Relaxed structures from a DFT study of the reaction C4H12NOSi* + H* → C4H13NOSi at a full inhibitor layer of bis(dimethylamino)dimethylsilane (bound by SiMe2(NMe2)2 + H* → SiC4H12N* + C2H7N; 2.3 per nm²) on hydroxylated monoclinic ZrO2(-111), with 4.5 bridging OH per nm²

They can include metastable forms and reference structures, such as a clean host or a free molecule. Learned potentials proposed many of the starting structures, and made any amorphous part.

A slab (C8H32N2O77Si2Zr36), relaxed in r2SCAN+rVV10 with the first 45 atoms held:
157
Lattice="11.9703 0 0 -4.9808 11.1149 0 0 0 30" pbc="T T F"
H 0.136 2.003 6.001
H 6.455 5.707 6.001
H 0.808 9.414 6
H 7.439 2.711 6.131
H 1.79 6.416 6.131
H -3.862 10.115 6.135
O -0.314 2.757 6.399
O 6.005 6.461 6.4
O 0.357 10.167 6.4
O 7.946 3.331 6.665
O 2.297 7.037 6.664
O -3.355 10.739 6.665
O 10.665 0.424 7.316
O 5.014 4.129 7.315
O -0.636 7.834 7.316
O 4.149 0.677 7.63
O 8.146 0.699 7.563
Zr 9.684 2.355 7.648
O -1.501 4.382 7.631
O 2.496 4.404 7.561
Zr 4.033 6.059 7.648
O -3.155 8.109 7.562
O 4.819 8.087 7.63
Zr -1.617 9.764 7.648
Zr 3.741 2.632 8.046
Zr -1.91 6.337 8.046
Zr 4.411 10.042 8.046
Zr 6.226 0.108 8.101
Zr 0.575 3.813 8.1
Zr 6.894 7.518 8.101
O 1.751 2.014 8.175
O 8.07 5.719 8.178
O 2.42 9.424 8.178
Zr 0.501 0.4 8.405
Zr 6.821 4.106 8.405
Zr 1.17 7.811 8.405
O 5.89 2.14 8.743
O 0.24 5.845 8.743
O 6.559 9.55 8.743
O -0.659 2.231 9.026
O 5.661 5.936 9.027
O 0.01 9.641 9.027
O 8.57 3.07 9.241
O 2.919 6.775 9.241
O -2.731 10.48 9.241
O 3.801 3.014 9.987
O -1.858 6.696 9.998
O 4.479 10.447 9.974
O 6.674 0.188 10.307
O 1.026 3.908 10.31
O 7.352 7.59 10.316
O 0.24 0.313 10.549
O 6.573 4.03 10.537
O 0.91 7.714 10.542
Zr 5.561 2.032 10.848
Zr -0.111 5.732 10.845
Zr 6.23 9.447 10.843
O -1.414 4.172 11.041
O 4.917 7.867 10.993
O 4.258 0.476 11.061
Zr 6.038 6.026 11.133
Zr -0.252 2.326 11.194
Zr 2.979 7.271 11.239
Zr 0.379 9.74 11.17
Zr 8.628 3.545 11.285
Zr -2.687 10.998 11.294
O 4.079 5.449 11.425
O -1.575 9.139 11.395
O 9.762 1.725 11.474
Zr 8.421 0.154 11.557
Zr 2.767 3.826 11.58
Zr -2.868 7.573 11.586
O 1.809 1.89 11.881
O 8.103 5.567 11.917
O 2.447 9.287 11.859
O 7.301 1.996 12.067
O 1.637 5.69 12.113
O -3.998 9.391 12.079
O 4.589 3.002 12.432
O 5.127 10.208 12.423
O -1.059 6.661 12.477
O -0.157 2.959 13.153
O 6.088 6.509 13.174
O 0.393 10.069 13.206
O 3.287 7.361 13.4
O -2.271 11.048 13.427
O 8.886 3.657 13.516
O 8.103 0.05 13.662
O 2.51 3.774 13.703
O -3.203 7.491 13.688
O 0.148 0.213 13.845
Zr 2.189 9.198 14.015
Zr 7.867 5.477 14.062
Zr 1.437 1.781 14.228
Zr 2.05 5.771 14.197
Zr -3.582 9.549 14.248
Zr 7.705 2.041 14.329
Zr 5.243 10.741 14.343
O 5.685 1.488 14.449
Zr 4.559 3.284 14.39
Zr -1.074 7.038 14.431
O 6.556 3.921 14.546
O 0.979 7.61 14.538
Zr 5.049 7.313 14.671
O 9.801 1.615 14.77
Zr -1.174 3.556 14.81
O 0.177 5.266 14.833
O 6.492 8.983 14.809
Zr -0.635 11.006 14.804
O -1.583 8.985 15.03
O -2.317 5.511 15.119
O 3.934 5.51 15.112
O 3.996 9.107 15.108
O 3.354 1.817 15.176
O 1.266 10.219 15.649
O 0.349 2.572 15.664
O 6.714 6.404 15.751
O -3.315 10.933 15.862
H 1.785 10.949 16.03
H 7.215 7.062 16.245
O 7.679 1.613 16.358
H 11.067 0.652 16.79
H 4.736 10.57 16.941
H 7.753 4.25 16.985
N 9.659 3.333 17.234
N -0.96 10.884 17.276
C 10.177 0.362 17.359
Si 8.886 1.723 17.435
H 9.072 5.358 17.365
H -0.6 8.805 17.405
Si -2.761 10.817 17.376
H 5.668 1.083 17.503
H 4.084 1.874 17.51
H -2.933 8.339 17.485
C 8.662 4.372 17.576
C 4.632 0.994 17.84
H -0.386 2.782 17.907
H -0.691 4.515 17.892
C -0.317 9.72 17.921
H 0.765 9.817 17.858
H 1.739 2.049 17.955
H 7.555 9.153 18.013
C -1.139 3.538 18.105
C -3.322 9.175 18.073
H 10.507 0.073 18.362
C 1.658 1.091 18.473
H 8.396 4.323 18.64
H 0.613 0.95 18.75
H 4.63 0.966 18.936
H -0.606 9.65 18.977
C 8.126 1.623 19.144
H -3.042 9.012 19.116
H -1.419 3.526 19.168
H 7.767 0.603 19.313
H 7.271 2.291 19.26
H 2.242 1.137 19.396
H 8.844 1.846 19.937
